Relaxed structures: VNi6Si

One point defect at a time was put into VNi6Si: Ni-on-Si antisite; V vacancy; V-on-Ni antisite (next to 8 Ni, 2 Si and 2 V). The perfect cell has 32 atoms. Its lattice was held, and the atoms relaxed.

A neutral Ni-on-Si antisite in VNi6Si (P4/mmm), 32-atom cell, spin-polarized, relaxed in r2SCAN:
{"group": "I4/mmm", "cell": {"a": 6.996, "c": 13.909}, "sites": [["Ni", "2a", 0, 0, 0], ["Ni", "8f", 0.25, 0.25, 0.25], ["Ni", "8h", 0.2488, 0.2488, 0.5], ["Ni", "16n", 0, 0.2484, 0.3755], ["Ni", "16n", 0, 0.2526, 0.1253], ["Si", "2b", 0, 0, 0.5], ["Si", "4c", 0, 0.5, 0], ["V", "4d", 0, 0.5, 0.25], ["V", "4e", 0, 0, 0.2477]]}

A neutral Ni-on-Si antisite in VNi6Si (P4/mmm), 32-atom cell, spin-polarized, relaxed in PBEsol:
{"group": "I4/mmm", "cell": {"a": 6.979, "c": 13.897}, "sites": [["Ni", "2a", 0, 0, 0], ["Ni", "8f", 0.25, 0.25, 0.25], ["Ni", "8h", 0.249, 0.249, 0.5], ["Ni", "16n", 0, 0.2486, 0.3752], ["Ni", "16n", 0, 0.2519, 0.1255], ["Si", "2b", 0, 0, 0.5], ["Si", "4c", 0, 0.5, 0], ["V", "4d", 0, 0.5, 0.25], ["V", "4e", 0, 0, 0.248]]}

A neutral V vacancy in VNi6Si (P4/mmm), 32-atom cell, relaxed in r2SCAN:
{"group": "I4/mmm", "cell": {"a": 6.996, "c": 13.909}, "sites": [["Ni", "8f", 0.25, 0.25, 0.25], ["Ni", "8h", 0.2484, 0.2484, 0], ["Ni", "16n", 0, 0.2497, 0.3739], ["Ni", "16n", 0, 0.2509, 0.1259], ["Si", "4d", 0, 0.5, 0.25], ["Si", "4e", 0, 0, 0.2479], ["V", "2b", 0, 0, 0.5], ["V", "4c", 0, 0.5, 0]]}

A neutral V vacancy in VNi6Si (P4/mmm), 32-atom cell, relaxed in PBEsol:
{"group": "I4/mmm", "cell": {"a": 6.979, "c": 13.897}, "sites": [["Ni", "8f", 0.25, 0.25, 0.25], ["Ni", "8h", 0.2484, 0.2484, 0], ["Ni", "16n", 0, 0.2497, 0.3743], ["Ni", "16n", 0, 0.2508, 0.1254], ["Si", "4d", 0, 0.5, 0.25], ["Si", "4e", 0, 0, 0.2479], ["V", "2b", 0, 0, 0.5], ["V", "4c", 0, 0.5, 0]]}

A neutral V-on-Ni antisite (next to 8 Ni, 2 Si and 2 V) in VNi6Si (P4/mmm), 32-atom cell, relaxed in r2SCAN:
32
Lattice="0 6.996 0 -6.996 0 0 3.498 3.498 6.9547" pbc="T T T"
V -3.498 3.499 0.005
Ni -5.223 5.247 0.008
Ni -1.773 5.247 0.008
V -3.498 6.995 0.005
Ni -3.498 1.749 1.738
Ni -3.498 5.247 1.749
Ni 0 5.247 1.732
V 0 1.749 1.756
Ni -5.226 3.512 1.756
Ni -1.77 3.512 1.756
Ni -5.226 6.982 1.756
Ni -1.77 6.982 1.756
Si -3.498 3.487 3.482
Si 0 3.547 3.503
Ni -5.229 5.247 3.474
Ni -1.767 5.247 3.474
Si 0 6.947 3.503
Si -3.498 7.007 3.482
Ni -5.227 8.745 3.487
Ni -1.769 8.745 3.487
Ni -1.747 3.49 5.202
Ni 1.747 3.49 5.202
Ni -3.498 5.247 5.207
Ni 0 5.247 5.197
Ni -1.747 7.004 5.202
Ni 1.747 7.004 5.202
Ni -3.498 8.745 5.22
Ni 0 8.745 5.19
V -3.498 3.49 6.937
Ni -1.733 5.247 6.931
Ni 1.733 5.247 6.931
V -3.498 7.004 6.937

A neutral V-on-Ni antisite (next to 8 Ni, 2 Si and 2 V) in VNi6Si (P4/mmm), 32-atom cell, relaxed in PBEsol:
32
Lattice="0 6.9787 0 -6.9787 0 0 3.4893 3.4893 6.9487" pbc="T T T"
V -3.489 3.491 0.005
Ni -5.212 5.234 0.007
Ni -1.767 5.234 0.007
V -3.489 6.977 0.005
Ni -3.489 1.745 1.732
Ni -5.214 3.502 1.748
Ni -1.765 3.502 1.748
Ni -3.489 5.234 1.742
Ni 0 5.234 1.725
Ni -5.214 6.966 1.748
Ni -1.765 6.966 1.748
V 0 1.745 1.752
Si -3.489 3.479 3.478
Si 0 3.535 3.498
Ni -5.217 5.234 3.471
Ni -1.762 5.234 3.471
Si 0 6.933 3.498
Si -3.489 6.989 3.478
Ni -5.214 8.723 3.485
Ni -1.765 8.723 3.485
Ni -1.743 3.482 5.202
Ni 1.743 3.482 5.202
Ni -3.489 5.234 5.205
Ni 0 5.234 5.197
Ni -1.743 6.986 5.202
Ni 1.743 6.986 5.202
Ni -3.489 8.723 5.22
Ni 0 8.723 5.191
V -3.489 3.487 6.934
Ni -1.73 5.234 6.928
Ni 1.73 5.234 6.928
V -3.489 6.981 6.934
